Relaxed structures from a DFT study of these cases:
- C on O's site with added F near the interface of amorphous Al2O3 on amorphous InGaZnO4
- C on O's site near the interface of amorphous Al2O3 on amorphous InGaZnO4

They can include metastable forms and reference structures, such as a clean host or a free molecule. Learned potentials proposed many of the starting structures, and made any amorphous part.

A periodic cell (Al52CFGa20In20O157Zn20, charge +3), relaxed in r2SCAN:
271
Lattice="11 0 0 0 11 0 0 0 25.6374" pbc="T T T"
O 7.576 9.48 0.243
Ga 8.341 3.727 0.267
O 0.284 9.913 0.267
In 2.596 3.897 0.488
Zn 6.925 0.257 0.597
Zn 3.544 0.538 0.632
O 5.694 7.208 0.645
Ga 5.811 5.333 0.965
In 9.418 9.069 1.042
O 5.905 3.226 1.136
O 9.027 5.267 1.136
In 3.57 7.482 1.07
O 1.41 7.706 1.148
In 10.992 6.12 1.192
O 3.936 5.291 1.42
O 9.128 2.596 1.54
O 3.326 9.859 1.61
O 3.114 2.172 1.687
Zn 0.031 2.908 1.665
O 0.462 0.977 1.772
Zn 1.459 9.62 1.855
O 5.871 0.317 2.317
O 1.003 4.455 2.292
Ga 5.77 2.133 2.539
O 9.703 7.523 2.531
O 8.86 10.524 2.541
O 6.429 5.548 2.796
Zn 8.479 5.859 2.944
Ga 10.406 0.318 3.096
O 4.254 7.691 3.056
Zn 4.606 4.785 3.315
Zn 8.738 2.902 3.351
In 4.376 9.855 3.392
Ga 2.875 2.049 3.486
O 0.455 9.75 3.558
O 4.597 2.822 3.833
O 1.128 6.766 3.783
O 7.103 2.145 3.872
Ga 10.771 7.977 3.978
Ga 1.507 4.918 4.066
In 7.401 10.936 4.07
In 6.047 7.265 4.172
O 3.122 0.407 4.334
O 9.294 4.478 4.295
O 6.153 9.314 4.252
Zn 2.915 7.224 4.388
O 9.971 1.479 4.458
O 1.681 2.947 4.524
O 3.296 5.287 4.599
O 7.964 6.928 4.92
Zn 1.646 10.186 5.093
O 3.091 8.941 5.234
Zn 10.601 3.344 5.283
Ga 5.807 2.577 5.387
O 6.176 4.365 5.569
O 6.014 0.734 5.658
O 10.563 8.084 5.776
O 8.451 10.268 5.833
O 0.807 4.895 5.865
In 8.104 5.072 5.944
Zn 4.049 0.47 6.098
O 5.134 7.012 6.05
Zn 4.682 5.2 6.445
In 9.943 0.696 6.525
O 4.199 2.421 6.595
F 8.24 2.961 6.594
In 2.19 3.377 6.634
In 8.656 8.21 6.609
Zn 0.323 6.517 6.746
O 0.738 10.642 6.683
O 10.921 2.537 6.99
In 3.853 8.213 7.081
O 9.305 6.148 7.345
In 6.731 10.711 7.376
O 4.493 10.233 7.509
O 3.28 4.966 7.659
O 1.701 7.682 7.659
Ga 0.829 9.337 7.949
O 7.179 8.76 7.984
O 8.592 0.623 8.153
O 2.273 2.142 8.338
O 6.325 4.107 8.386
O 6.023 1.438 8.534
Ga 4.196 2.108 8.558
In 7.817 2.55 8.695
O 10.143 9.101 8.714
In 0.287 3.017 9.04
C 6.678 5.191 8.973
Zn 8.654 5.541 9.121
O 4.281 8.152 9.167
O 2.054 9.748 9.321
O 5.748 5.973 9.366
Ga 4.061 9.981 9.445
Ga 3.326 4.878 9.492
O 9.331 3.724 9.573
O 1.485 4.518 9.747
Zn 2.143 7.669 9.692
O 10.955 1.141 9.79
In 6.423 8.014 9.82
Zn 1.822 0.641 9.852
O 3.908 0.746 9.89
O 4.238 3.347 10.011
In 9.344 10.979 10.056
O 8.434 7.154 10.316
Ga 10.067 8.054 10.274
Zn 6.031 0.947 10.501
O 5.827 9.974 10.494
O 0.517 7.07 10.629
O 7.915 1.485 10.667
O 3.163 6.304 10.75
O 9.758 9.49 11.427
O 2.03 1.497 11.592
Ga 3.511 2.535 11.551
In 1.239 5.285 11.689
In 9.1 2.822 11.786
O 3.471 9.218 11.847
Ga 4.105 7.37 11.948
Zn 8.011 6.41 12.102
O 5.956 7.498 12.092
O 5.003 1.467 12.249
O 10.858 3.746 12.24
O 2.991 4.074 12.413
O 8.063 4.589 12.384
Zn 4.956 10.379 12.364
O 10.047 1.095 12.813
Ga 0.891 1.263 12.976
Ga 9.842 9.093 13.236
O 8.364 7.89 13.31
Ga 2.276 9.066 13.312
O 3.219 7.219 13.517
O 0.54 8.279 13.47
Ga 5.892 2.175 13.698
O 7.724 2.261 13.718
O 0.704 5.575 13.716
Ga 6.622 8.297 13.76
O 1.58 10.76 13.822
Zn 3.917 4.568 13.912
O 6.142 10.106 13.916
O 5.803 3.987 13.976
Al 0.033 3.985 14.053
Al 7.727 4.137 14.059
O 0.992 2.521 14.291
Al 0.635 6.991 14.703
In 9.271 1.113 14.823
O 9.414 3.805 14.832
O 9.548 10.005 14.766
O 7.483 5.647 15.02
O 3.147 9.229 15.036
O 5.704 7.587 15.243
O 5.253 1.458 15.3
Al 3.633 7.511 15.363
O 4.095 5.719 15.476
Al 1.986 10.464 15.58
Al 6.114 10.906 15.553
O 3.091 3.458 15.734
O 10.214 7.246 15.686
Al 5.836 5.701 15.826
O 1.958 6.812 15.81
O 7.714 0.373 16.137
Al 1.377 2.51 16.054
O 0.658 4.261 16.096
Al 8.636 6.528 16.099
Al 2.376 5.082 16.168
Al 9.874 8.992 16.247
O 2.284 1.023 16.263
O 0.579 9.645 16.338
Al 4.588 2.761 16.412
O 8.175 8.272 16.374
O 10.54 1.888 16.454
Al 9.814 3.586 16.678
O 5.774 4.081 16.727
O 5.525 9.757 16.737
Al 6.509 8.23 16.933
O 8.08 2.799 17.233
O 8.917 5.139 17.192
O 3.957 7.694 17.312
O 6.654 6.389 17.363
Al 7.282 4.309 17.63
Al 7.849 1.137 17.737
O 2.788 10.208 17.695
O 4.295 1.964 17.921
O 2.52 5.208 17.91
Al 4.231 9.333 17.865
O 1.544 2.585 18.03
Al 1.067 9.599 18.041
Al 2.646 1.07 18.13
Al 2.741 6.892 18.359
O 10.156 9.093 18.386
O 10.315 3.51 18.502
O 6.456 0.525 18.639
Al 10.872 1.782 18.615
O 1.382 7.974 18.586
O 9.307 0.783 18.678
Al 1.14 4.294 18.672
O 6.711 8.511 18.708
O 0.869 0.202 18.799
O 0.112 5.753 18.862
Al 7.199 6.799 19.145
Al 9.452 5.059 19.207
Al 10.702 7.441 19.243
O 7.471 4.751 19.331
O 8.942 6.859 19.308
Al 5.114 1.529 19.473
Al 9.479 10.279 19.587
O 4.557 9.362 19.651
Al 6.38 9.981 19.801
O 3.341 0.913 19.881
O 3.462 6.75 19.965
O 0.442 1.914 20.419
O 5.994 2.818 20.443
O 1.864 4.244 20.364
O 5.956 6.402 20.358
O 8.009 10.164 20.483
Al 0.974 0.197 20.683
Al 6.162 4.635 20.78
Al 4.849 7.775 20.752
O 2.079 9.768 20.84
O 5.579 0.372 20.889
O 9.786 4.728 20.932
Al 3.757 10.494 20.937
O 0.112 7.489 20.979
O 10.458 10.33 21.02
Al 2.949 5.476 21.068
Al 1.282 2.985 21.479
O 6.208 8.793 21.473
O 4.384 4.585 21.644
Al 6.613 1.679 21.8
Al 0.061 5.798 21.8
Al 1.675 8.176 21.756
O 3.615 8.238 22.02
Al 7.616 9.622 22.12
O 8.285 2.349 22.235
O 1.82 6.285 22.163
O 7.215 4.858 22.283
Al 8.902 4.19 22.378
O 0.983 0.479 22.501
O 2.686 2.462 22.512
O 0.423 3.961 22.645
O 3.861 10.937 22.747
Al 10.619 10.233 22.831
Al 4.143 3.372 22.909
O 7.02 0.113 23.006
O 9.083 9.085 22.982
O 5.616 2.403 23.116
O 9.806 5.94 23.098
Al 2.455 0.847 23.284
O 0.782 8.864 23.273
O 5.052 6.448 23.644
Al 4.154 7.912 23.638
Al 6.617 5.784 23.666
Al 5.357 10.836 23.699
Al 8.713 1.695 23.842
Al 9.307 7.47 23.757
O 10.02 0.527 24.19
O 9.338 3.528 24.211
O 7.604 7.185 24.194
O 5.36 9.142 24.249
Al 0.121 3.935 24.341
O 4.085 3.492 24.691
O 2.839 8.033 24.784
O 2.137 0.532 24.95
Al 5.73 2.629 24.99
Al 1.051 8.397 25.007
O 7.51 1.947 25.149
O 6.76 4.636 25.065
O 5.193 0.811 25.204
O 10.29 7.652 25.237
Al 6.562 8.238 25.179
O 1.038 5.128 25.26
O 0.619 2.587 25.381
Al 0.441 0.744 25.505

A periodic cell (Al52CFGa20In20O157Zn20, charge +4, net moment 1 μB), relaxed in r2SCAN:
271
Lattice="11 0 0 0 11 0 0 0 25.6374" pbc="T T T"
Ga 8.321 3.689 0.262
O 7.547 9.457 0.251
O 0.283 9.885 0.274
In 2.588 3.864 0.474
Zn 6.899 0.24 0.583
Zn 3.542 0.496 0.64
O 5.669 7.176 0.663
Ga 5.783 5.287 0.964
In 9.4 9.055 1.017
O 5.89 3.203 1.125
O 9.005 5.234 1.132
In 10.954 6.101 1.139
In 3.55 7.434 1.082
O 1.394 7.665 1.164
O 9.121 2.561 1.533
O 3.91 5.247 1.451
Zn 0.018 2.88 1.635
O 3.319 9.818 1.635
O 3.11 2.146 1.688
O 0.472 0.955 1.766
Zn 1.449 9.57 1.861
O 5.848 0.307 2.313
O 0.948 4.451 2.269
Ga 5.747 2.125 2.537
O 9.688 7.509 2.511
O 8.87 10.496 2.534
O 6.414 5.496 2.784
Zn 8.472 5.83 2.916
Ga 10.421 0.278 3.08
O 4.196 7.599 3.098
Zn 8.806 2.848 3.362
Zn 4.56 4.758 3.358
In 4.353 9.793 3.418
Ga 2.871 2.033 3.483
O 0.457 9.716 3.58
O 7.128 2.132 3.829
O 4.599 2.808 3.853
O 1.054 6.747 3.881
Ga 1.352 4.9 4.035
Ga 10.702 7.979 3.985
In 7.362 10.89 4.004
In 6.051 7.185 4.13
O 6.173 9.225 4.139
O 3.107 0.393 4.348
O 9.449 4.388 4.301
Zn 2.858 7.177 4.424
O 10.018 1.407 4.474
O 1.668 2.944 4.527
O 3.183 5.21 4.647
O 8.008 6.854 4.844
Zn 1.659 10.169 5.105
O 3.09 8.895 5.262
Ga 5.987 2.579 5.384
Zn 10.761 3.15 5.38
O 6.248 4.448 5.45
O 5.996 0.669 5.594
O 10.488 8.08 5.8
O 8.377 10.19 5.783
In 8.229 4.991 5.863
O 0.786 4.846 5.952
Zn 4.062 0.554 6.068
O 5.288 7.08 6.096
F 7.767 2.691 6.434
In 2.647 3.826 6.383
In 9.867 0.537 6.487
In 8.535 8.149 6.544
O 4.418 2.534 6.575
Zn 5.164 5.299 6.736
Zn 0.309 6.536 6.7
O 0.74 10.65 6.694
O 10.238 2.53 7.128
In 3.881 8.171 7.1
O 9.209 6.109 7.37
In 6.683 10.717 7.365
O 4.475 10.261 7.477
O 1.695 7.675 7.649
O 3.567 5.285 7.726
O 2.29 2.482 7.945
Ga 0.839 9.336 7.949
O 7.177 8.761 8.007
O 8.562 0.452 8.168
O 6.641 4.33 8.276
Ga 4.17 2.158 8.474
O 6.075 1.556 8.558
In 8.065 2.469 8.567
In 0.411 2.985 8.825
O 10.191 9.133 8.776
C 6.743 5.199 9.167
Zn 8.969 5.559 9.232
O 4.405 8.187 9.177
O 2.076 9.664 9.352
Ga 4.081 10.028 9.394
Ga 3.278 4.914 9.503
O 9.414 3.742 9.575
O 3.731 0.812 9.711
O 0.066 1.134 9.688
O 1.48 4.514 9.726
O 5.915 5.947 9.661
Zn 2.087 7.646 9.687
O 4.249 3.394 9.93
In 6.484 8.169 9.899
Zn 1.791 0.46 10.087
In 9.445 10.986 10.055
O 8.451 7.14 10.307
Ga 10.08 8.082 10.312
Zn 6.146 1.071 10.473
O 5.794 10.128 10.466
O 8.044 1.517 10.61
O 0.454 6.979 10.582
O 3.156 6.361 10.731
Ga 3.538 2.567 11.494
O 9.776 9.506 11.455
O 2.093 1.483 11.671
In 1.233 5.261 11.695
In 9.148 2.839 11.792
O 3.461 9.293 11.845
Ga 4.101 7.449 11.918
O 5.958 7.618 12.052
O 5.052 1.521 12.151
Zn 8.053 6.441 12.155
O 10.882 3.752 12.283
Zn 4.953 10.446 12.349
O 3.034 4.108 12.352
O 8.089 4.616 12.357
O 10.083 1.094 12.809
Ga 0.917 1.28 13.039
O 8.362 7.949 13.296
Ga 2.293 9.095 13.336
Ga 9.866 9.13 13.271
O 3.241 7.262 13.496
O 0.553 8.295 13.456
Ga 5.903 2.196 13.663
O 7.737 2.275 13.669
O 0.724 5.598 13.717
Ga 6.622 8.356 13.76
O 5.816 4.008 13.926
Zn 3.919 4.576 13.898
O 6.138 10.159 13.897
O 1.584 10.768 13.864
Al 7.736 4.156 14.037
Al 0.05 4.016 14.102
O 1.021 2.557 14.309
Al 0.641 7.016 14.704
In 9.27 1.137 14.823
O 9.408 3.804 14.828
O 9.556 10.033 14.794
O 7.495 5.676 14.987
O 3.176 9.25 15.042
O 5.714 7.617 15.226
O 5.242 1.487 15.255
O 4.109 5.741 15.449
Al 3.652 7.532 15.357
Al 6.102 10.939 15.546
Al 2.017 10.47 15.625
O 3.099 3.489 15.72
O 10.213 7.263 15.677
Al 5.85 5.725 15.806
O 1.974 6.837 15.796
O 7.701 0.409 16.122
Al 1.383 2.53 16.07
O 0.656 4.286 16.078
Al 8.632 6.546 16.101
Al 2.382 5.107 16.16
O 2.302 1.05 16.265
Al 9.884 9.006 16.273
O 0.595 9.643 16.342
O 10.546 1.903 16.447
Al 4.591 2.782 16.395
O 8.18 8.294 16.37
Al 9.803 3.59 16.685
O 5.788 4.097 16.69
O 5.527 9.777 16.727
Al 6.516 8.254 16.93
O 8.081 2.808 17.236
O 8.914 5.147 17.179
O 6.666 6.408 17.34
O 3.969 7.702 17.308
Al 7.28 4.319 17.622
Al 7.849 1.144 17.736
O 2.793 10.216 17.668
O 4.311 1.982 17.906
O 2.519 5.223 17.901
Al 4.239 9.344 17.862
O 1.547 2.603 18.026
Al 1.074 9.605 18.048
Al 2.655 1.089 18.127
Al 2.75 6.903 18.36
O 10.158 9.1 18.375
O 10.315 3.517 18.498
O 6.459 0.528 18.634
Al 10.874 1.788 18.62
O 1.387 7.981 18.589
O 9.311 0.783 18.669
Al 1.142 4.309 18.674
O 6.707 8.52 18.703
O 0.88 0.212 18.793
O 0.109 5.761 18.854
Al 7.196 6.807 19.141
Al 9.449 5.068 19.203
Al 10.704 7.446 19.243
O 7.464 4.766 19.319
O 8.941 6.869 19.297
Al 5.124 1.54 19.464
O 4.552 9.369 19.648
Al 9.474 10.28 19.583
Al 6.377 9.987 19.802
O 3.354 0.925 19.863
O 3.462 6.752 19.965
O 0.441 1.913 20.416
O 5.999 2.825 20.436
O 1.864 4.246 20.36
O 5.956 6.41 20.356
O 8.007 10.165 20.482
Al 0.969 0.196 20.684
Al 6.16 4.641 20.778
Al 4.843 7.779 20.755
O 2.084 9.774 20.835
O 5.58 0.38 20.883
O 9.779 4.731 20.924
Al 3.759 10.51 20.926
O 0.11 7.49 20.977
O 10.457 10.322 21.013
Al 2.946 5.478 21.069
Al 1.282 2.985 21.474
O 6.198 8.802 21.472
O 4.382 4.586 21.642
Al 6.611 1.682 21.796
Al 0.054 5.796 21.797
Al 1.676 8.175 21.754
O 3.606 8.222 22.026
Al 7.613 9.619 22.119
O 8.284 2.339 22.232
O 1.811 6.278 22.163
O 7.213 4.852 22.28
Al 8.902 4.182 22.374
O 0.976 0.475 22.501
O 2.68 2.456 22.51
O 0.406 3.949 22.634
O 3.86 10.933 22.736
Al 10.617 10.221 22.826
Al 4.139 3.369 22.901
O 7.017 0.105 23.009
O 9.078 9.072 22.977
O 5.611 2.399 23.11
O 9.795 5.927 23.094
Al 2.453 0.837 23.282
O 0.783 8.86 23.272
Al 4.139 7.893 23.645
Al 6.61 5.766 23.669
O 5.046 6.435 23.66
Al 9.288 7.456 23.747
Al 5.351 10.815 23.692
Al 8.705 1.672 23.836
O 10.015 0.504 24.192
O 9.335 3.506 24.215
O 7.593 7.169 24.205
Al 0.116 3.904 24.329
O 5.341 9.125 24.255
O 4.078 3.484 24.684
O 2.827 8.005 24.798
O 2.142 0.499 24.948
Al 5.72 2.613 24.978
Al 1.046 8.38 25.002
O 7.5 1.928 25.144
O 6.747 4.611 25.061
O 5.179 0.795 25.196
O 1.032 5.1 25.245
O 10.282 7.636 25.224
Al 6.534 8.21 25.188
O 0.63 2.559 25.368
Al 0.445 0.714 25.498

A periodic cell (Al52CFGa20In20O157Zn20, charge +4, net moment 1 μB), relaxed in r2SCAN:
271
Lattice="11 0 0 0 11 0 0 0 25.6374" pbc="T T T"
O 7.564 9.476 0.246
Ga 8.336 3.717 0.258
O 0.276 9.911 0.273
In 2.588 3.89 0.466
Zn 6.916 0.256 0.576
Zn 3.533 0.539 0.611
O 5.692 7.21 0.663
Ga 5.806 5.332 0.956
In 9.409 9.067 1.032
O 5.895 3.226 1.135
O 9.013 5.259 1.137
In 3.561 7.475 1.059
In 10.975 6.117 1.173
O 1.402 7.698 1.162
O 3.924 5.287 1.409
O 9.129 2.588 1.536
O 3.316 9.862 1.595
O 3.109 2.174 1.678
Zn 0.031 2.912 1.664
O 0.471 0.978 1.778
Zn 1.451 9.615 1.855
O 5.871 0.314 2.312
O 0.984 4.469 2.306
Ga 5.758 2.13 2.532
O 9.697 7.519 2.529
O 8.863 10.512 2.546
O 6.408 5.536 2.802
Zn 8.467 5.859 2.933
Ga 10.406 0.317 3.089
O 4.228 7.7 3.055
Zn 8.721 2.896 3.336
Zn 4.571 4.767 3.277
In 4.391 9.867 3.353
Ga 2.856 2.035 3.47
O 0.451 9.743 3.572
O 4.577 2.814 3.829
O 7.087 2.142 3.873
O 1.108 6.768 3.857
Ga 10.745 7.983 3.981
Ga 1.49 4.913 4.075
In 6.026 7.262 4.144
In 7.397 10.93 4.056
O 6.146 9.307 4.245
O 3.118 0.394 4.318
O 9.276 4.462 4.3
Zn 2.893 7.257 4.384
O 9.961 1.466 4.462
O 1.674 2.943 4.523
O 3.291 5.303 4.595
O 7.948 6.915 4.886
Zn 1.66 10.169 5.085
Zn 10.566 3.333 5.297
O 3.118 8.945 5.28
Ga 5.779 2.552 5.376
O 6.125 4.332 5.603
O 6.007 0.716 5.656
O 10.529 8.069 5.792
O 8.433 10.245 5.827
O 0.796 4.871 5.888
In 8.043 5.054 5.908
Zn 4.047 0.419 6.08
O 5.187 7.009 6.074
Zn 4.573 5.218 6.325
In 9.952 0.649 6.497
O 4.169 2.375 6.596
F 8.224 2.949 6.596
In 2.167 3.327 6.628
In 8.601 8.182 6.576
Zn 0.389 6.542 6.678
O 0.757 10.625 6.685
O 10.905 2.504 6.995
In 3.914 8.222 7.107
O 9.173 6.133 7.348
In 6.733 10.719 7.379
O 4.522 10.244 7.542
O 3.283 4.928 7.656
O 1.728 7.677 7.665
O 7.208 8.776 8.025
Ga 0.85 9.331 7.957
O 8.617 0.581 8.145
O 2.257 2.144 8.365
O 6.493 4.211 8.365
O 6.053 1.504 8.531
Ga 4.186 2.09 8.543
In 7.9 2.496 8.683
O 10.182 9.111 8.759
In 0.289 2.981 9.042
C 6.644 5.203 9.086
Zn 8.867 5.564 9.166
O 4.384 8.153 9.196
O 2.088 9.725 9.332
Ga 3.237 4.843 9.483
Ga 4.081 9.972 9.491
O 9.329 3.747 9.551
O 5.844 5.979 9.59
Zn 2.128 7.657 9.693
O 10.964 1.125 9.818
O 1.423 4.521 9.752
Zn 1.834 0.621 9.875
O 3.923 0.754 9.883
In 6.498 8.122 9.903
O 4.254 3.368 9.974
In 9.361 10.954 10.058
O 8.455 7.105 10.314
Ga 10.083 8.06 10.305
Zn 6.048 1.002 10.506
O 5.861 10.04 10.53
O 0.506 7.038 10.627
O 7.953 1.489 10.654
O 3.163 6.305 10.711
O 9.71 9.472 11.447
Ga 3.53 2.547 11.537
O 2.043 1.515 11.589
In 1.233 5.275 11.713
O 3.489 9.237 11.82
In 9.101 2.783 11.852
Ga 4.112 7.379 11.917
O 5.967 7.535 12.078
O 5.015 1.488 12.238
Zn 8.033 6.405 12.157
O 10.849 3.741 12.255
O 3.01 4.094 12.384
O 8.054 4.579 12.37
Zn 4.958 10.402 12.389
O 10.064 1.065 12.83
Ga 0.909 1.265 12.983
O 8.363 7.902 13.315
Ga 2.29 9.068 13.303
Ga 9.847 9.105 13.264
O 3.223 7.232 13.485
O 0.543 8.288 13.458
Ga 5.898 2.173 13.706
O 7.733 2.253 13.704
O 0.684 5.588 13.714
Ga 6.624 8.315 13.773
O 1.605 10.762 13.815
Zn 3.916 4.55 13.916
O 6.149 10.123 13.923
O 5.808 3.985 13.965
Al 0.035 3.993 14.083
Al 7.722 4.141 14.06
O 1.004 2.527 14.286
Al 0.63 7.006 14.703
In 9.279 1.107 14.844
O 9.403 3.8 14.83
O 9.546 10.006 14.791
O 7.483 5.661 15.005
O 3.165 9.232 15.021
O 5.702 7.596 15.239
O 5.252 1.463 15.299
Al 3.641 7.516 15.355
O 4.099 5.726 15.458
Al 2.006 10.463 15.584
Al 6.113 10.914 15.566
O 3.096 3.469 15.72
O 10.212 7.252 15.688
Al 5.837 5.712 15.824
O 1.965 6.819 15.79
O 7.712 0.384 16.142
Al 1.38 2.514 16.053
O 0.656 4.267 16.067
Al 8.631 6.535 16.101
Al 2.375 5.091 16.159
O 2.291 1.03 16.255
Al 9.879 8.993 16.277
O 0.594 9.641 16.328
O 10.543 1.894 16.45
Al 4.587 2.77 16.412
O 8.171 8.277 16.372
Al 9.803 3.585 16.682
O 5.776 4.088 16.716
O 5.526 9.759 16.739
Al 6.511 8.236 16.94
O 8.077 2.804 17.236
O 8.912 5.141 17.186
O 3.956 7.694 17.307
O 6.656 6.395 17.358
Al 7.277 4.314 17.631
Al 7.845 1.143 17.745
O 2.793 10.211 17.677
O 4.295 1.974 17.919
O 2.514 5.214 17.899
Al 4.232 9.332 17.867
O 1.544 2.593 18.019
Al 1.076 9.603 18.032
Al 2.647 1.076 18.125
Al 2.741 6.894 18.359
O 10.152 9.098 18.363
O 10.315 3.514 18.497
O 6.452 0.528 18.639
Al 10.873 1.784 18.615
O 1.381 7.978 18.581
O 9.309 0.785 18.674
Al 1.142 4.298 18.675
O 6.71 8.513 18.711
O 0.874 0.205 18.788
O 0.112 5.755 18.857
Al 7.199 6.802 19.149
Al 9.452 5.064 19.205
Al 10.705 7.442 19.239
O 7.469 4.76 19.33
O 8.944 6.865 19.3
Al 5.111 1.535 19.472
Al 9.475 10.278 19.579
O 4.553 9.365 19.651
Al 6.377 9.985 19.803
O 3.342 0.915 19.873
O 3.46 6.75 19.963
O 0.443 1.914 20.41
O 5.99 2.824 20.438
O 1.865 4.245 20.362
O 5.956 6.408 20.361
O 8.007 10.167 20.48
Al 0.972 0.196 20.675
Al 6.158 4.64 20.78
Al 4.846 7.779 20.751
O 2.08 9.77 20.837
O 5.577 0.378 20.89
O 9.784 4.732 20.928
Al 3.755 10.5 20.933
O 0.111 7.49 20.974
O 10.459 10.322 21.008
Al 2.946 5.479 21.069
Al 1.28 2.985 21.475
O 6.202 8.802 21.476
O 4.384 4.592 21.647
Al 6.611 1.686 21.793
Al 0.058 5.8 21.797
Al 1.673 8.177 21.754
O 3.61 8.232 22.02
Al 7.615 9.625 22.118
O 8.282 2.349 22.228
O 1.815 6.284 22.163
O 7.212 4.859 22.282
Al 8.9 4.189 22.373
O 0.974 0.481 22.492
O 2.683 2.46 22.506
O 0.416 3.956 22.641
O 3.857 10.936 22.743
Al 10.616 10.231 22.822
Al 4.14 3.37 22.901
O 7.024 0.117 23.01
O 9.081 9.084 22.979
O 5.614 2.403 23.112
O 9.805 5.937 23.098
Al 2.448 0.845 23.274
O 0.778 8.866 23.271
Al 4.147 7.914 23.638
Al 6.614 5.783 23.664
O 5.05 6.454 23.668
Al 5.355 10.836 23.691
Al 8.7 1.683 23.832
Al 9.301 7.469 23.751
O 10.014 0.524 24.188
O 9.332 3.523 24.209
O 7.601 7.183 24.197
Al 0.112 3.929 24.334
O 5.351 9.145 24.252
O 4.082 3.492 24.683
O 2.828 8.03 24.784
O 2.124 0.53 24.94
Al 5.726 2.632 24.982
Al 1.043 8.398 25.005
O 7.505 1.948 25.149
O 6.753 4.63 25.062
O 5.188 0.813 25.199
O 10.285 7.65 25.235
Al 6.551 8.233 25.177
O 1.029 5.123 25.257
O 0.615 2.587 25.384
Al 0.432 0.743 25.499
